Relaxed surfaces of B2BeO4 (I-4)

Miller indices refer to the conventional cell with roughly a = 3.9 Å, c = 6.3 Å. A slab's termination, or an adsorbate's site, needn't be the most stable one. Unless it was free, the lattice is the bulk crystal's, which may come from another functional.

A (103) slab (12 B, 6 Be and 24 O atoms), relaxed in r2SCAN with the first 16 atoms held:
42
Lattice="3.7562 0 0 -1.8781 6.5952 0 0 0 24.7121" pbc="T T F"
O 2.774 1.427 10.192
O -1.126 4.151 10.615
Be 0 5.346 10.854
O 0.982 0.141 10.975
B 1.878 1.246 11.342
O 1.126 2.473 11.635
B 1.878 3.741 11.831
O 0.896 4.813 12.145
O 2.63 0.942 12.567
Be 0 2.137 12.807
O -0.896 3.528 12.927
B 0 4.632 13.295
O -0.752 5.86 13.588
B 1.878 0.532 13.783
O 0.896 1.604 14.097
O 0.752 4.328 14.52
O 3.421 0.003 6.698
O 0.67 4.021 6.714
Be 1.719 5.085 6.935
B -0.116 0.972 7.53
O 2.97 2.215 7.663
B -0.005 3.594 7.805
O -1.023 4.614 8.222
O 0.755 0.776 8.679
Be 1.852 1.996 8.863
O 0.957 3.33 9.049
B 1.859 4.425 9.344
O 1.119 5.685 9.683
B -0.004 0.351 9.868
Be 1.865 5.543 14.659
O 2.86 0.316 14.903
B 0.011 1.437 15.232
O -0.744 2.662 15.561
B -0.012 3.898 15.702
O -0.965 5.003 16.036
O 0.738 1.102 16.48
Be 1.862 2.289 16.853
O 0.99 3.77 16.893
B 1.79 4.924 17.001
B 3.533 0.736 17.511
O 1.499 5.966 17.789
O 2.715 1.654 17.979
